Relaxed point defects in BiP15Ga4In12 (P-4m2)

Each is one defect in a periodic cell, named by the atoms that it adds and removes. Nearby atoms may have rearranged, and its site needn't be the most stable one. Unless it was free, the lattice is the bulk crystal's, which may come from another functional.

One In vacancy (Bi2Ga8In23P30, net moment 0.5 μB), relaxed in r2SCAN:
63
Lattice="8.2629 8.2629 0 0 16.5259 0 16.5259 16.5259 11.7106" pbc="T T T"
P 4.138 20.659 0.001
P 4.146 8.271 0.159
P 4.15 16.515 0.165
In 2.046 4.132 1.418
In 2.036 12.395 1.404
In 6.205 12.396 1.426
In 6.231 20.658 1.407
Ga 2.223 8.249 1.562
Ga 6.066 8.281 1.565
Ga 2.225 16.541 1.563
Ga 6.072 16.511 1.568
P 6.175 6.272 2.854
P 6.192 10.264 2.873
P 6.193 14.527 2.875
P 10.355 14.532 2.865
P 6.174 18.521 2.857
P 10.348 18.518 2.851
P 10.348 22.798 2.851
P 10.355 26.785 2.865
In 8.259 18.547 4.333
In 8.259 22.769 4.333
In 8.283 10.381 4.385
In 8.283 14.41 4.386
In 12.386 14.383 4.442
In 12.398 18.565 4.393
In 12.398 22.751 4.394
In 12.385 26.935 4.442
P 8.258 8.281 5.837
P 8.258 16.509 5.837
P 8.235 20.658 5.783
P 12.42 20.658 5.843
P 8.481 12.395 5.906
P 12.394 16.506 5.907
P 12.394 24.811 5.907
P 12.162 12.397 5.983
In 14.584 20.659 7.241
In 10.316 20.655 7.289
In 14.357 28.922 7.25
In 14.498 16.524 7.368
In 18.548 24.739 7.358
In 14.499 24.791 7.368
In 18.547 33.093 7.357
P 14.516 18.627 8.828
P 14.521 22.689 8.828
P 14.52 26.89 8.826
P 18.518 26.864 8.821
P 14.521 30.952 8.827
P 18.521 30.971 8.822
P 18.496 18.589 8.91
P 18.502 22.696 8.881
Ga 16.498 18.781 10.119
Ga 16.511 22.541 10.111
Ga 16.521 26.998 10.109
Ga 16.522 30.843 10.11
In 20.651 22.744 10.287
In 20.649 26.831 10.281
In 20.654 31.01 10.282
In 20.658 35.094 10.297
P 16.529 28.92 11.525
P 16.508 20.661 11.566
Bi 16.556 24.795 11.685
P 20.651 28.92 11.701
Bi 16.557 33.045 11.686
